Relaxed structures from a DFT study of interstitial C near the interface of SiO2 on the polar faces of 4H-SiC

They can include metastable forms and reference structures, such as a clean host or a free molecule. Learned potentials proposed many of the starting structures, and made any amorphous part.

A periodic cell (C92H8O63Si120, charge -2), relaxed in r2SCAN:
283
Lattice="11.0972 0 0 -0.4268 11.089 0 -0.8096 0.6209 25.9901" pbc="T T T"
C 4.062 4.622 0.499
C 4.938 1.621 0.638
C 3.165 7.616 0.613
C 7.964 1.033 0.735
C 0.974 5.293 0.727
C 6.156 6.853 0.694
C 8.271 9.023 0.689
C 10.853 0.103 0.76
C 1.888 2.373 0.76
C 10.017 3.042 0.783
C 7.037 3.881 0.775
C 9.187 6.06 0.812
C 0.183 8.281 0.8
C 5.307 9.807 0.78
C 2.319 10.553 0.759
Si 3.631 2.886 1.233
Si 2.757 5.844 1.17
Si 6.6 2.166 1.348
Si 5.74 5.12 1.293
Si 7.854 7.315 1.347
Si 4.876 8.076 1.328
Si 1.897 8.81 1.344
Si 7.035 10.313 1.275
Si 1.462 0.652 1.384
Si 0.609 3.57 1.387
Si 8.742 4.31 1.392
Si -0.222 6.577 1.438
Si 9.982 9.491 1.374
Si 4.038 11.034 1.363
Si 9.637 1.356 1.496
C 2.759 5.837 3.123
C 6.603 2.144 3.233
C 3.629 2.89 3.16
C 5.736 5.104 3.191
C 7.883 7.313 3.229
C 4.883 8.065 3.212
C 1.913 8.798 3.23
C 7.043 10.306 3.192
C 4.042 11.029 3.24
C 1.476 0.661 3.261
C 9.612 1.38 3.329
C 0.627 3.602 3.262
C 8.745 4.35 3.261
C -0.213 6.565 3.289
C 10.007 9.514 3.256
Si 5.319 3.38 3.848
Si 2.35 4.119 3.827
Si 4.457 6.335 3.829
Si 6.598 8.564 3.842
Si 6.179 0.422 3.869
Si 3.193 1.171 3.866
Si 0.22 1.888 3.93
Si 8.309 2.625 3.895
Si 10.456 4.838 3.9
Si 7.447 5.588 3.858
Si 1.506 7.066 3.86
Si 9.591 7.798 3.895
Si 3.614 9.3 3.873
Si 0.628 10.019 3.889
Si 8.736 10.744 3.907
C 5.326 3.376 5.743
C 2.357 4.122 5.734
C 7.456 5.592 5.745
C 4.466 6.339 5.728
C 6.602 8.561 5.737
C 6.183 0.411 5.757
C 3.197 1.168 5.764
C 0.217 1.891 5.801
C 8.314 2.626 5.769
C 10.459 4.846 5.774
C 1.508 7.071 5.751
C 9.599 7.804 5.773
C 3.62 9.299 5.763
C 0.637 10.024 5.78
C 8.741 10.749 5.784
Si 1.498 0.662 6.428
Si 9.597 1.39 6.405
Si 6.602 2.134 6.387
Si 3.625 2.89 6.401
Si 0.656 3.624 6.4
Si 8.744 4.357 6.383
Si 5.742 5.107 6.372
Si 2.777 5.841 6.398
Si -0.2 6.577 6.392
Si 7.879 7.325 6.375
Si 4.896 8.062 6.388
Si 1.923 8.794 6.414
Si 10.028 9.527 6.422
Si 7.031 10.273 6.411
Si 4.048 11.021 6.41
C 8.751 4.356 8.248
C 5.741 5.113 8.245
C 7.881 7.335 8.24
C 1.501 0.663 8.31
C 9.601 1.388 8.269
C 6.605 2.128 8.257
C 3.629 2.888 8.289
C 0.665 3.626 8.27
C 2.776 5.843 8.286
C -0.191 6.586 8.26
C 4.901 8.063 8.274
C 1.929 8.795 8.297
C 10.037 9.533 8.3
C 7.037 10.279 8.293
C 4.049 11.019 8.298
Si 7.011 3.863 8.848
Si 9.181 6.115 8.841
Si 7.897 0.92 8.934
Si 4.905 1.657 8.945
Si 10.06 3.106 8.873
Si 4.047 4.612 8.943
Si 1.074 5.347 8.937
Si 6.184 6.832 8.905
Si 0.229 8.304 8.95
Si 8.324 9.046 8.931
Si 5.33 9.784 8.94
Si -0.639 11.263 8.949
Si 1.929 2.393 8.958
Si 3.204 7.562 8.959
Si 2.348 10.514 8.97
C 10.074 3.096 10.725
C 7.005 3.861 10.688
C 9.18 6.122 10.675
C 7.905 0.931 10.834
C 4.913 1.666 10.841
C 4.049 4.617 10.841
C 1.069 5.346 10.832
C 6.191 6.833 10.787
C 0.235 8.299 10.835
C 8.332 9.048 10.816
C 5.337 9.787 10.828
C -0.641 11.272 10.834
C 1.929 2.398 10.852
C 3.212 7.558 10.854
C 2.35 10.51 10.858
Si 8.754 4.36 11.122
Si 5.784 5.101 11.411
Si -0.24 6.569 11.419
Si 7.906 7.301 11.411
Si 1.494 0.659 11.506
Si 9.616 1.427 11.49
Si 6.631 2.181 11.457
Si 3.629 2.895 11.509
Si 0.632 3.626 11.487
Si 2.764 5.847 11.524
Si 4.923 8.059 11.482
Si 10.06 9.542 11.466
Si 7.05 10.282 11.457
Si 4.056 11.024 11.481
Si 1.935 8.779 11.574
C 8.75 4.334 12.839
C 1.483 0.677 13.35
C 5.82 5.098 13.284
C -0.34 6.509 13.262
C 7.923 7.275 13.296
C 10.065 9.543 13.324
C 7.061 10.292 13.331
C 6.66 2.216 13.377
C 3.631 2.893 13.435
C 0.593 3.645 13.415
C 2.771 5.818 13.43
C 4.964 8.063 13.393
C 2.064 8.95 13.411
C 4.113 11.079 13.351
C 9.614 1.459 13.462
Si 7.65 5.446 13.809
Si 6.225 0.48 13.941
Si 8.38 2.888 13.896
Si 10.21 4.801 13.866
Si 9.624 7.815 13.883
Si 3.177 1.142 13.978
Si 0.263 1.909 14.026
Si 5.363 3.425 13.976
Si 4.547 6.325 13.957
Si 6.683 8.528 13.961
Si 3.726 9.365 14.01
Si 8.776 10.771 13.955
Si 2.324 4.118 14.063
Si 0.662 9.911 14.16
Si 1.226 6.67 14.26
C 1.528 8.292 14.858
C 8.729 4.415 15.16
H 0.69 5.721 15.304
O 6.101 0.537 15.544
O 9.491 7.922 15.516
O 2.963 1.085 15.617
O 5.482 3.648 15.614
O 4.856 6.196 15.576
O 6.963 8.566 15.596
O 3.742 9.377 15.637
O 8.695 10.525 15.584
O 0.464 1.93 15.707
O 2.323 4.204 15.71
O 0.426 10.522 15.685
Si 8.454 9.011 16.137
H 8.71 4.463 16.246
Si 1.507 0.765 16.292
Si 5.204 4.946 16.553
Si 2.759 8.353 16.606
O 2.33 6.709 16.883
Si 6.145 0.734 17.122
H 10.368 1.866 17.073
Si 2.44 5.129 17.061
O 7.376 1.763 17.369
O 3.938 4.7 17.534
O 4.823 1.495 17.7
O 6.325 5.23 17.687
O 4.191 8.178 17.657
O 8.68 8.982 17.711
O 1.857 9.176 17.767
O 5.899 10.364 17.796
O 1.639 0.591 17.899
O 9.969 1.572 17.908
O 1.508 4.575 18.286
Si 8.56 2.162 18.377
Si 5.322 8.965 18.443
O 8.684 3.782 18.547
O 8.855 6.512 18.74
O 6.598 7.997 18.839
Si 1.393 10.312 18.802
Si 8.214 8.004 18.9
Si 4.522 2.192 19.127
O 2.975 2.61 19.308
Si 5.845 5.001 19.263
O 5.476 3.437 19.46
Si 8.639 5.094 19.501
Si 1.86 3.717 19.619
O -0.026 9.992 19.556
H 4.807 5.902 19.744
O 8.154 1.443 19.774
O 4.79 9.443 19.91
O 2.444 10.544 20.065
O 4.906 1.074 20.224
O 0.49 3.032 20.171
O 7.176 5.206 20.183
O 8.838 8.661 20.248
Si 3.998 10.661 20.57
O 9.757 4.893 20.656
Si 10.004 9.682 20.724
O 2.408 4.651 20.869
Si 8.653 1.164 21.268
Si -0.553 3.618 21.273
O 9.254 11 21.314
O 9.495 2.484 21.731
O 1.051 6.694 21.752
O -0.305 8.981 21.974
O 4.488 10.61 22.143
O 7.322 0.916 22.192
Si 1.633 5.236 22.163
O 0.38 4.221 22.488
Si 0.171 7.647 22.713
Si 5.575 11.471 22.996
O 9.962 6.793 23.202
O 2.516 5.48 23.51
O 5.172 1.508 23.795
O 1.122 7.968 24.003
O 8.835 4.457 24.107
O 4.137 3.686 24.225
O 9.774 2.029 24.323
O 5.071 5.982 24.305
O 3.927 8.171 24.262
O 6.677 8.226 24.283
O 2.408 10.13 24.345
O 8.692 10.382 24.331
O 6.13 10.617 24.253
O -0.004 11.213 24.338
O 2.596 1.598 24.379
Si 9.599 5.874 24.469
Si 3.675 5.158 24.599
Si 4.074 2.184 24.737
Si 2.431 8.564 24.748
Si 5.313 7.503 24.816
Si 7.296 9.67 24.819
Si 1.496 11.319 24.909
Si 9.63 11.618 24.885
Si 8.8 3.116 25.046
O 7.443 2.135 25.322
O -0.083 5.667 25.284
O 8.559 6.76 25.355
H 0.995 3.004 25.656
H 6.26 4.489 25.671
H -0.643 8.851 25.695
H 4.47 10.445 25.677

A periodic cell (C92H8O63Si120, charge +2), relaxed in HSE06:
283
Lattice="11.0972 0 0 -0.4268 11.089 0 -0.8096 0.6209 25.9901" pbc="T T T"
C 4.059 4.666 0.496
C 3.172 7.654 0.624
C 7.968 1.075 0.733
C 4.931 1.669 0.663
C 0.974 5.329 0.722
C 6.161 6.893 0.699
C 8.283 9.055 0.714
C 10.856 0.141 0.775
C 1.89 2.412 0.765
C 10.018 3.081 0.796
C 7.037 3.92 0.775
C 9.191 6.096 0.804
C 0.189 8.319 0.806
C 5.307 9.849 0.786
C 2.322 10.59 0.763
Si 3.628 2.933 1.233
Si 2.755 5.883 1.162
Si 6.601 2.207 1.346
Si 5.739 5.16 1.28
Si 7.86 7.347 1.346
Si 4.881 8.116 1.324
Si 1.901 8.848 1.338
Si 7.04 10.356 1.264
Si 1.464 0.692 1.38
Si 0.611 3.609 1.384
Si 8.742 4.349 1.385
Si -0.22 6.614 1.431
Si 9.989 9.527 1.379
Si 4.037 11.074 1.362
Si 9.638 1.394 1.498
C 2.758 5.875 3.119
C 6.603 2.184 3.234
C 3.627 2.933 3.162
C 5.735 5.144 3.187
C 7.884 7.349 3.231
C 4.886 8.103 3.212
C 1.914 8.836 3.229
C 7.043 10.344 3.188
C 4.043 11.068 3.242
C 1.478 0.7 3.261
C 9.611 1.42 3.334
C 0.627 3.641 3.264
C 8.743 4.39 3.26
C -0.213 6.603 3.288
C 10.01 9.551 3.261
Si 6.181 0.462 3.846
Si 3.193 1.213 3.843
Si 5.318 3.421 3.827
Si 2.349 4.16 3.809
Si 7.444 5.626 3.84
Si 4.456 6.372 3.806
Si 1.506 7.103 3.837
Si 6.601 8.603 3.818
Si 3.616 9.338 3.85
Si 0.221 1.928 3.91
Si 8.308 2.666 3.877
Si 10.453 4.876 3.88
Si 9.59 7.834 3.876
Si 0.629 10.057 3.868
Si 8.736 10.782 3.885
C 6.183 0.453 5.743
C 5.325 3.417 5.734
C 2.354 4.162 5.726
C 7.452 5.629 5.738
C 4.464 6.376 5.716
C 1.505 7.106 5.74
C 6.602 8.6 5.724
C 3.619 9.338 5.75
C 3.197 1.209 5.75
C 0.216 1.931 5.79
C 8.311 2.667 5.762
C 10.453 4.883 5.765
C 9.597 7.84 5.764
C 0.636 10.062 5.769
C 8.741 10.789 5.769
Si 5.741 5.147 6.338
Si 7.875 7.361 6.338
Si 4.897 8.099 6.34
Si 1.497 0.702 6.381
Si 9.593 1.43 6.362
Si 6.6 2.175 6.351
Si 3.625 2.931 6.36
Si 0.652 3.664 6.36
Si 8.738 4.395 6.354
Si 2.775 5.879 6.361
Si -0.204 6.612 6.352
Si 1.921 8.83 6.366
Si 10.025 9.564 6.376
Si 7.032 10.314 6.364
Si 4.05 11.062 6.36
C 9.596 1.43 8.244
C 6.6 2.17 8.243
C 0.659 3.665 8.247
C 8.743 4.394 8.244
C 5.739 5.153 8.232
C -0.198 6.617 8.24
C 7.875 7.37 8.225
C 4.901 8.101 8.245
C 1.499 0.704 8.284
C 3.628 2.927 8.267
C 2.773 5.879 8.273
C 1.924 8.829 8.271
C 10.031 9.571 8.272
C 7.04 10.322 8.261
C 4.052 11.059 8.268
Si 10.055 3.145 8.828
Si 7.003 3.902 8.816
Si 9.174 6.151 8.802
Si -0.221 0.215 8.877
Si 7.894 0.962 8.883
Si 4.902 1.698 8.892
Si 1.927 2.441 8.89
Si 4.05 4.649 8.892
Si 1.067 5.381 8.89
Si 6.177 6.872 8.86
Si 3.208 7.601 8.888
Si 0.214 8.334 8.878
Si 8.314 9.083 8.867
Si 5.339 9.822 8.861
Si 2.352 10.551 8.882
C 10.066 3.135 10.7
C 6.987 3.903 10.679
C 9.168 6.158 10.658
C 7.902 0.975 10.807
C 4.905 1.702 10.827
C 1.929 2.448 10.806
C 4.053 4.65 10.81
C 1.066 5.375 10.815
C 6.176 6.882 10.776
C 3.223 7.599 10.821
C 0.216 8.327 10.787
C 8.314 9.084 10.773
C 5.359 9.828 10.763
C 2.363 10.545 10.799
C -0.645 11.311 10.782
Si 8.739 4.393 11.074
Si 1.503 0.715 11.343
Si 10.023 9.578 11.343
Si 9.61 1.468 11.43
Si 6.625 2.217 11.416
Si 0.617 3.649 11.434
Si 5.774 5.153 11.38
Si 2.78 5.87 11.435
Si -0.256 6.585 11.366
Si 7.893 7.341 11.357
Si 4.929 8.135 11.403
Si 1.93 8.809 11.392
Si 7.058 10.333 11.393
Si 4.091 11.043 11.35
Si 3.623 2.94 11.453
C 8.723 4.37 12.802
C 1.522 0.69 13.215
C 9.981 9.593 13.241
C 5.79 5.197 13.279
C -0.334 6.522 13.278
C 7.884 7.316 13.262
C 1.746 8.727 13.293
C 7.064 10.345 13.295
C 4.128 10.934 13.268
C 9.609 1.488 13.435
C 6.624 2.24 13.367
C 3.612 2.933 13.421
C 0.575 3.632 13.411
C 2.778 5.879 13.355
C 4.87 8.319 13.406
Si 0.562 10.08 13.691
Si 10.176 4.792 13.838
Si 7.631 5.479 13.787
Si 9.581 7.833 13.83
C 4.073 9.561 13.791
Si 6.261 0.493 13.945
Si 3.234 1.159 13.888
Si 8.363 2.921 13.869
Si 1.347 6.978 13.871
Si 6.707 8.62 13.935
Si 8.743 10.826 13.927
Si 0.262 1.868 13.975
Si 5.352 3.492 13.951
Si 2.262 4.188 14.031
Si 4.506 6.418 13.975
Si 2.622 9.184 14.843
C 8.713 4.438 15.128
H 1.273 7.073 15.341
O 1.197 10.104 15.366
O 6.03 0.399 15.541
O 3.111 1.021 15.54
O 9.568 7.981 15.455
O 0.524 1.458 15.626
O 5.504 3.681 15.575
O 1.985 4.407 15.65
O 4.703 6.193 15.595
O 7.01 8.61 15.559
O 8.789 10.525 15.551
Si 8.501 9.018 16.126
Si 1.731 0.531 16.23
H 8.698 4.469 16.213
O 3.084 8.513 16.169
Si 5.129 4.926 16.546
Si 6.157 0.6 17.146
H 10.389 1.694 17.105
Si 2.31 4.872 17.177
O 7.451 1.533 17.354
O 3.846 4.464 17.411
O 2.179 6.459 17.442
O 4.86 1.381 17.729
O 6.204 5.3 17.677
Si 2.855 7.892 17.659
O 8.74 8.919 17.685
O 5.812 10.188 17.779
O 1.385 11.285 17.777
O 10.021 1.477 17.964
O 4.349 7.91 18.23
O 1.429 4.136 18.295
Si 8.586 2.061 18.389
O 8.648 3.696 18.412
O 1.836 8.825 18.466
O 8.956 6.423 18.674
Si 5.507 8.922 18.764
Si 8.406 7.931 18.93
O 6.792 7.995 19.034
Si 1.456 10.266 19.101
Si 4.608 2.118 19.163
Si 5.896 4.964 19.281
O 3.049 2.446 19.399
O 5.532 3.398 19.354
Si 8.721 4.983 19.415
Si 1.874 3.49 19.732
O 8.176 1.423 19.807
H 4.842 5.801 19.841
O 0.01 10.242 19.767
O 7.27 5.144 20.112
O 4.962 9.5 20.148
O 9.098 8.57 20.221
O 2.578 10.628 20.209
O 5.095 1.062 20.263
O 0.566 2.767 20.337
O 9.871 4.717 20.503
O 2.372 4.6 20.827
Si 4.12 10.725 20.752
Si 10.044 9.706 20.872
Si 8.621 1.149 21.332
Si -0.508 3.509 21.318
O 9.13 10.92 21.399
O 1.05 6.684 21.731
O 9.49 2.441 21.78
Si 1.635 5.228 22.148
O -0.23 9.006 22.067
O 7.293 0.968 22.236
O 4.487 10.704 22.312
O 0.387 4.214 22.484
Si 0.213 7.623 22.755
Si 5.609 11.554 23.135
O 9.985 6.79 23.204
O 2.539 5.489 23.462
O 5.223 1.602 23.893
O 1.176 7.915 24.024
O 8.831 4.486 24.121
O 4.122 3.729 24.238
O 9.771 2.063 24.342
O 5.068 6.029 24.304
O 3.945 8.227 24.274
O 6.686 8.276 24.289
O 2.366 10.141 24.336
O -0.001 11.274 24.343
O 2.621 1.616 24.381
O 8.715 10.405 24.356
O 6.171 10.681 24.35
Si 9.596 5.896 24.485
Si 3.675 5.204 24.591
Si 4.064 2.242 24.779
Si 5.323 7.547 24.82
Si 2.446 8.59 24.763
Si 7.329 9.692 24.855
Si 1.497 11.351 24.911
Si 9.636 11.657 24.905
Si 8.803 3.149 25.064
O -0.092 5.691 25.303
O 7.458 2.167 25.351
O 8.566 6.796 25.363
H 0.999 3.041 25.661
H 6.259 4.527 25.67
H -0.642 8.897 25.701
H 4.463 10.48 25.684

A periodic cell (C92H8O63Si120, charge +2), relaxed in HSE06:
283
Lattice="11.0972 0 0 -0.4268 11.089 0 -0.8096 0.6209 25.9901" pbc="T T T"
C 4.06 4.652 0.503
C 3.172 7.642 0.631
C 7.966 1.061 0.738
C 4.933 1.653 0.659
C 0.972 5.316 0.726
C 6.159 6.881 0.704
C 8.279 9.045 0.712
C 10.854 0.13 0.776
C 1.889 2.399 0.768
C 10.015 3.068 0.798
C 7.036 3.908 0.781
C 9.188 6.084 0.811
C 0.187 8.307 0.811
C 5.307 9.835 0.79
C 2.321 10.578 0.766
Si 3.629 2.918 1.233
Si 2.755 5.87 1.165
Si 6.6 2.193 1.349
Si 5.739 5.147 1.286
Si 7.857 7.337 1.348
Si 4.879 8.103 1.329
Si 1.9 8.836 1.343
Si 7.038 10.343 1.269
Si 1.463 0.679 1.381
Si 0.609 3.596 1.385
Si 8.741 4.337 1.39
Si -0.221 6.602 1.436
Si 9.986 9.516 1.379
Si 4.036 11.061 1.362
Si 9.637 1.381 1.5
C 2.757 5.864 3.123
C 6.602 2.172 3.239
C 3.626 2.92 3.165
C 5.735 5.132 3.193
C 7.883 7.338 3.236
C 4.885 8.092 3.218
C 1.913 8.825 3.235
C 7.042 10.332 3.193
C 4.042 11.056 3.245
C 1.476 0.688 3.265
C 9.61 1.407 3.337
C 0.625 3.629 3.266
C 8.743 4.378 3.265
C -0.213 6.592 3.293
C 10.008 9.54 3.264
Si 6.18 0.449 3.849
Si 3.193 1.2 3.846
Si 5.318 3.41 3.83
Si 2.347 4.149 3.809
Si 7.444 5.615 3.844
Si 4.455 6.36 3.81
Si 1.506 7.092 3.841
Si 6.6 8.591 3.823
Si 0.219 1.916 3.913
Si 8.309 2.654 3.878
Si 10.453 4.865 3.883
Si 9.589 7.823 3.881
Si 3.615 9.327 3.854
Si 0.627 10.046 3.872
Si 8.735 10.77 3.89
C 5.325 3.406 5.737
C 2.352 4.153 5.725
C 7.453 5.618 5.744
C 4.463 6.364 5.722
C 1.505 7.097 5.745
C 6.601 8.587 5.731
C 6.183 0.44 5.75
C 3.196 1.197 5.757
C 0.214 1.92 5.793
C 8.314 2.656 5.763
C 10.455 4.873 5.768
C 9.595 7.829 5.771
C 3.619 9.326 5.758
C 0.634 10.051 5.774
C 8.739 10.776 5.776
Si 6.604 2.166 6.345
Si 5.741 5.136 6.343
Si 7.875 7.35 6.348
Si 4.896 8.085 6.347
Si 1.494 0.692 6.384
Si 9.594 1.418 6.367
Si 3.621 2.924 6.356
Si 0.652 3.653 6.364
Si 8.741 4.386 6.355
Si 2.774 5.868 6.366
Si -0.204 6.602 6.357
Si 1.92 8.82 6.371
Si 10.024 9.553 6.385
Si 7.031 10.299 6.37
Si 4.05 11.05 6.365
C 6.61 2.162 8.234
C 8.75 4.386 8.244
C 5.74 5.141 8.239
C -0.196 6.609 8.244
C 7.874 7.359 8.235
C 1.494 0.697 8.288
C 9.595 1.416 8.251
C 3.62 2.924 8.26
C 0.66 3.654 8.253
C 2.772 5.87 8.278
C 4.899 8.082 8.255
C 1.923 8.821 8.277
C 10.031 9.56 8.281
C 7.038 10.305 8.274
C 4.054 11.05 8.29
Si 10.056 3.132 8.831
Si 7.013 3.894 8.811
Si 9.178 6.144 8.808
Si 7.893 0.945 8.884
Si 4.908 1.716 8.858
Si 1.924 2.429 8.901
Si 4.048 4.64 8.898
Si 1.066 5.371 8.896
Si 6.178 6.858 8.878
Si 3.203 7.59 8.902
Si 0.215 8.325 8.889
Si 8.319 9.069 8.886
Si 5.342 9.792 8.865
Si 2.334 10.545 8.881
Si -0.648 11.291 8.894
C 10.068 3.118 10.7
C 7.008 3.89 10.67
C 9.177 6.156 10.663
C 7.898 0.948 10.808
C 4.92 1.739 10.783
C 1.927 2.435 10.825
C 4.053 4.637 10.82
C 1.063 5.364 10.816
C 6.173 6.863 10.794
C 3.208 7.589 10.826
C 0.222 8.324 10.793
C 8.323 9.07 10.793
C 5.355 9.789 10.796
C 2.353 10.552 10.808
C -0.642 11.299 10.801
Si 8.757 4.39 11.073
Si 4.09 11.078 11.152
Si 1.492 0.712 11.401
Si 9.606 1.451 11.431
Si 6.647 2.212 11.401
Si 0.613 3.644 11.442
Si 5.787 5.119 11.378
Si 2.772 5.86 11.443
Si -0.246 6.586 11.378
Si 7.896 7.326 11.379
Si 1.922 8.809 11.422
Si 10.041 9.565 11.386
Si 7.063 10.305 11.409
Si 3.615 2.933 11.464
Si 4.899 8.077 11.472
C 8.76 4.377 12.799
C 4.381 11.168 13.037
C 1.465 0.696 13.282
C 5.834 5.09 13.266
C -0.297 6.542 13.283
C 7.901 7.294 13.281
C 1.853 8.767 13.318
C 10.044 9.57 13.265
C 7.063 10.281 13.318
C 9.575 1.464 13.415
C 6.678 2.248 13.359
C 0.565 3.632 13.406
C 2.787 5.861 13.356
C 3.612 2.934 13.455
C 4.906 8.052 13.461
Si 10.204 4.816 13.839
Si 7.655 5.46 13.789
Si 9.597 7.828 13.848
Si 8.404 2.937 13.864
Si 4.564 6.262 13.944
Si 1.383 7.023 13.907
Si 0.624 10.054 13.915
Si 8.783 10.775 13.935
Si 6.46 0.553 13.996
Si 0.178 1.896 14.009
Si 5.379 3.439 13.978
Si 2.233 4.218 14.046
Si 6.67 8.529 13.988
C 3.643 10.74 13.962
Si 2.965 1.346 14.114
Si 3.432 8.89 14.261
C 8.741 4.433 15.128
H 1.254 7.07 15.36
O 6.031 0.46 15.539
O 9.551 7.957 15.475
O 0.734 10.245 15.547
O 5.534 3.615 15.6
O 4.749 6.111 15.569
O 7.001 8.576 15.603
O 8.749 10.511 15.559
O 2.813 1.266 15.718
O 0.313 1.632 15.665
O 1.962 4.45 15.652
O 3.204 8.65 15.817
H 8.724 4.459 16.214
Si 8.5 9.002 16.151
Si 1.433 0.578 16.308
Si 5.15 4.874 16.557
H 10.332 1.822 17.107
Si 2.335 4.995 17.148
Si 6.173 0.691 17.158
O 7.437 1.664 17.33
O 2.303 6.603 17.254
Si 2.957 8.072 17.331
O 3.837 4.472 17.398
O 4.853 1.43 17.727
O 6.215 5.267 17.686
O 8.751 8.933 17.71
O 5.922 10.298 17.786
O 1.184 11.452 17.877
O 9.99 1.54 17.961
O 4.43 8.05 17.957
O 1.967 9.016 18.168
O 1.438 4.366 18.319
Si 8.566 2.121 18.408
O 8.638 3.747 18.475
O 8.926 6.451 18.702
Si 5.519 8.995 18.683
O 6.764 8.035 19.018
Si 8.377 7.957 18.952
Si 1.426 10.288 19.022
Si 4.549 2.163 19.158
O 2.991 2.522 19.336
Si 5.862 4.992 19.292
O 5.484 3.43 19.4
Si 8.681 5.034 19.472
Si 1.852 3.594 19.703
O 0.009 10.044 19.716
O 8.14 1.429 19.797
H 4.8 5.861 19.787
O 4.874 9.519 20.044
O 7.218 5.193 20.146
O 2.506 10.622 20.192
O 4.994 1.093 20.262
O 0.521 2.88 20.268
O 9.018 8.566 20.281
O 9.808 4.787 20.586
Si 4.054 10.727 20.71
O 2.387 4.622 20.859
Si 10.036 9.673 20.869
Si 8.627 1.149 21.311
Si -0.533 3.551 21.317
O 9.18 10.95 21.352
O 9.485 2.45 21.757
O 1.046 6.689 21.756
O -0.263 9.004 22.099
O 7.301 0.936 22.219
Si 1.632 5.233 22.171
O 4.488 10.672 22.26
O 0.385 4.212 22.494
Si 0.198 7.623 22.773
Si 5.598 11.524 23.098
O 9.975 6.78 23.217
O 2.529 5.484 23.492
O 5.208 1.571 23.86
O 1.16 7.914 24.045
O 8.822 4.473 24.126
O 4.13 3.715 24.241
O 9.762 2.049 24.338
O 5.069 6.014 24.313
O 3.94 8.21 24.28
O 6.684 8.259 24.296
O 2.372 10.132 24.342
O 6.156 10.658 24.325
O -0.004 11.261 24.348
O 2.616 1.607 24.385
O 8.706 10.397 24.355
Si 9.589 5.881 24.492
Si 3.678 5.188 24.601
Si 4.069 2.223 24.767
Si 5.32 7.533 24.824
Si 2.443 8.58 24.769
Si 7.318 9.684 24.848
Si 1.495 11.339 24.912
Si 9.631 11.645 24.902
Si 8.796 3.135 25.064
O -0.098 5.675 25.309
O 7.449 2.154 25.354
O 8.561 6.781 25.372
H 0.998 3.028 25.664
H 6.257 4.516 25.677
H -0.642 8.884 25.706
H 4.466 10.467 25.688
